Relaxed structures from a DFT study of F on O's site in a stack of amorphous SiO2 between TiN(001) electrodes with 1.7 more O per nm²

They can include metastable forms and reference structures, such as a clean host or a free molecule. Learned potentials proposed many of the starting structures, and made any amorphous part.

A periodic cell (N65O92Si44Ti65, net moment 0.3 μB), relaxed in HSE06:
266
Lattice="10.79 0 0 0 10.79 0 -0.142 -1.2255 29.3194" pbc="T T T"
Ti 6.987 5.788 0.009
Ti 0.321 6.479 0.019
Ti 6.231 9.749 0.028
N 1.528 0.208 0.145
Ti 3.617 0.557 0.145
N 3.215 2.692 0.061
Ti 9.596 3.922 0.125
N 0.763 4.339 0.097
N 4.88 5.166 0.079
N 2.375 6.91 0.057
Ti 4.357 7.33 0.084
N 6.582 7.714 0.147
N 3.959 9.326 0.069
N 8.244 10.19 0.067
N 5.738 1.036 0.151
Ti 7.78 1.372 0.164
N 9.921 1.868 0.153
Ti 1.213 2.296 0.237
Ti 2.796 4.747 0.207
N 9.006 6.044 0.181
N 10.678 8.528 0.169
Ti 8.643 8.16 0.254
Ti 10.26 10.617 0.283
N 5.322 3.125 2.142
N 9.435 3.95 2.149
N 6.967 5.606 2.122
N 4.465 7.254 2.141
Ti 1.611 0.138 2.228
N 3.656 0.628 2.158
Ti 5.694 1.041 2.177
N 7.787 1.475 2.174
N 1.169 2.288 2.18
Ti 3.299 2.702 2.168
Ti 0.68 4.406 2.223
N 2.816 4.785 2.159
Ti 4.946 5.19 2.153
Ti 9.012 5.976 2.223
N 0.317 6.436 2.164
Ti 2.406 6.92 2.205
Ti 6.498 7.644 2.22
N 8.627 8.102 2.21
N 1.974 8.927 2.187
Ti 4.011 9.339 2.178
N 6.12 9.758 2.158
Ti 8.181 10.205 2.217
N 10.279 10.594 2.223
Ti 9.862 1.923 2.254
Ti 7.37 3.543 2.296
Ti 10.774 8.485 2.253
Ti 3.673 0.644 4.195
Ti 9.492 3.95 4.241
Ti 2.813 4.755 4.232
Ti 6.942 5.639 4.244
N 1.572 0.209 4.299
N 5.708 1.035 4.272
Ti 7.766 1.406 4.322
N 9.873 1.875 4.321
Ti 1.214 2.287 4.348
N 3.232 2.693 4.272
Ti 5.243 3.139 4.326
N 7.382 3.545 4.29
N 0.742 4.371 4.308
N 4.882 5.201 4.252
N 9.043 6.024 4.304
Ti 0.334 6.458 4.28
N 2.381 6.873 4.292
Ti 4.439 7.258 4.275
N 6.532 7.693 4.293
Ti 8.622 8.137 4.344
N 10.707 8.498 4.301
N 4.052 9.349 4.292
Ti 6.175 9.732 4.272
N 8.2 10.169 4.312
Ti 10.24 10.552 4.279
Ti 1.964 8.955 4.406
Ti 9.842 1.896 6.327
Ti 3.193 2.667 6.349
N 10.27 -0.21 6.427
Ti 1.628 0.19 6.39
N 3.658 0.653 6.427
Ti 5.725 1.052 6.385
N 7.785 1.465 6.408
N 1.136 2.285 6.373
N 5.31 3.129 6.377
Ti 7.443 3.576 6.368
Ti 0.652 4.38 6.396
N 2.808 4.778 6.401
Ti 4.941 5.204 6.364
N 6.956 5.612 6.44
Ti 8.989 5.956 6.376
N 0.318 6.429 6.449
Ti 2.427 6.888 6.363
N 4.465 7.273 6.407
Ti 6.507 7.655 6.368
N 8.618 8.076 6.394
Ti 10.72 8.486 6.385
N 1.991 8.924 6.439
Ti 4.056 9.387 6.387
N 6.138 9.757 6.407
Ti 8.17 10.166 6.383
N 9.453 3.93 6.459
Ti 5.26 3.162 8.332
Ti 7.729 1.425 8.382
Ti 1.28 2.273 8.355
N 3.234 2.746 8.386
N 0.716 4.307 8.406
Ti 2.834 4.766 8.384
Ti 4.461 7.239 8.411
N 6.522 7.68 8.423
Ti 8.612 8.075 8.363
Ti 1.997 8.982 8.414
Ti 10.225 10.422 8.425
N 1.586 0.204 8.466
N 5.732 1.067 8.5
N 7.381 3.552 8.48
N 4.867 5.218 8.51
N 9.021 6.023 8.513
N 2.435 6.851 8.453
N 10.69 8.483 8.534
N 4.057 9.41 8.46
N 8.214 10.166 8.467
Ti 0.364 6.459 8.612
Ti 6.141 9.754 8.558
Ti 3.727 0.734 8.713
Ti 6.892 5.651 8.728
Ti 9.374 4.122 8.798
N 9.806 1.77 8.993
O 0.642 6.072 10.42
O 6.299 9.612 10.412
O 1.139 2.103 10.494
O 3.624 1.428 10.562
Si 10.416 1.472 10.56
O 6.829 5.853 10.587
O 10.486 -0.201 10.655
O 9.331 4.15 10.683
O 2.644 4.098 10.857
O 4.126 8.052 10.893
O 1.731 8.786 10.939
Si 2.592 2.455 11.219
Si 1.523 5.214 11.435
Si 5.411 8.929 11.508
Si 0.638 9.73 11.699
O 8.507 7.561 11.784
Si 2.807 7.873 11.833
Si 7.14 6.651 11.927
O 9.841 2.03 11.96
Si 9.87 3.672 12.121
O 2.433 6.349 12.157
O 0.56 4.316 12.371
O 6.065 7.754 12.382
O 1.38 0.051 12.545
O 4.912 10.078 12.527
O 10.64 8.753 12.664
O 2.497 2.288 12.843
Si 9.325 7.973 13.118
O 7.27 5.727 13.253
O 3.007 8.553 13.29
O 9.093 3.976 13.507
Si 2.016 0.986 13.69
O 9.7 6.566 13.835
Si 4.059 9.679 13.832
Si 8.594 5.388 14.107
O 8.543 8.95 14.152
O 3.266 0.196 14.351
O 0.896 1.23 14.825
O 5.026 9.059 14.947
O 8.325 5.427 15.7
Si 8.719 9.259 15.744
O 9.985 -0.515 15.974
Si 0.418 0.555 16.233
O 7.226 9.71 16.303
O 9.197 7.873 16.419
Si 5.651 9.204 16.424
Si 9.115 6.315 16.812
O 1.824 0.076 16.921
O 10.547 5.603 17.045
O 4.533 -0.658 17.197
O 10.535 1.669 17.17
O 5.682 7.749 17.156
Si 3.022 -0.53 17.843
O 2.399 8.783 18.128
O 1.883 6.099 18.339
O 8.409 6.316 18.256
Si 0.518 5.226 18.432
O 0.564 3.618 18.623
Si 10.539 2.21 18.685
Si 5.59 7.343 18.725
O 6.072 5.802 18.949
Si 2.525 7.437 18.998
O 3.299 0.373 19.178
O 8.991 2.281 19.199
O 4.086 7.241 19.263
O 6.29 8.612 19.498
O 0.538 1.162 19.629
O 6.903 0.548 19.738
O 10.453 5.724 19.724
Si 8.943 6.279 19.782
O 6.662 3.204 19.937
Si 7.691 1.939 20.125
Si 6.479 4.811 20.175
O 1.841 7.703 20.445
O 8.975 7.749 20.387
Si 6.373 -0.848 20.45
O 7.945 5.335 20.64
Si 3.488 0.291 20.8
O 10.158 -0.822 20.914
O 2.488 5.173 20.944
O 4.86 -0.586 21.035
Si 0.512 0.319 21.012
O 2.015 -0.247 21.299
O 5.315 5.05 21.264
Si 9.03 8.939 21.455
O 7.537 9.585 21.542
Si 2.018 6.617 21.622
O 3.703 1.652 21.68
O 8.203 1.734 21.659
Si 3.848 5.182 21.892
O 0.019 1.317 22.182
O 0.711 6.63 22.516
O 3.434 6.668 22.486
Si 9.359 1.677 22.8
O 3.68 4.009 22.95
O 9.512 8.371 22.891
Si 3.71 2.414 23.121
O 9.145 5.819 23.209
O 9.511 3.167 23.394
Si 10.22 7.009 23.411
O 7.111 4.09 23.766
O 5.159 2.169 23.858
Si 8.689 4.451 23.928
O 9.04 0.573 23.971
O 2.355 2.104 23.967
Si 6.13 3.161 24.691
O -0.01 7.216 24.914
O 1.811 9.206 25.082
O 3.897 0.135 25.158
Si 1.452 2.183 25.308
Si 9.709 0.229 25.432
O 0.322 1.04 25.415
O 5.143 4.16 25.507
O 9.091 4.705 25.463
O 0.688 3.573 25.57
O 6.293 6.59 25.644
O 4.163 8.242 25.568
O 7.128 2.416 25.721
Si 3.245 9.536 25.718
Si 0.563 8.436 25.815
O 10.116 9.502 25.837
Si 10.231 4.148 26.447
O 2.48 1.944 26.548
Si 5.786 5.261 26.478
Si 5.298 7.575 26.483
O 8.651 0.627 26.603
Si 3.737 0.921 26.616
Si 7.979 2.068 27.052
O 1.183 7.978 27.234
O 3.24 -0.567 27.272
O 4.972 1.595 27.312
O 9.404 2.947 27.257
O 4.633 6.201 27.277
O 6.859 4.617 27.438
O -0.004 5.203 27.479
O 5.989 8.598 27.451
N 7.403 2.071 28.684
Ti 1.677 7.737 29.034
Ti 5.063 1.866 29.217
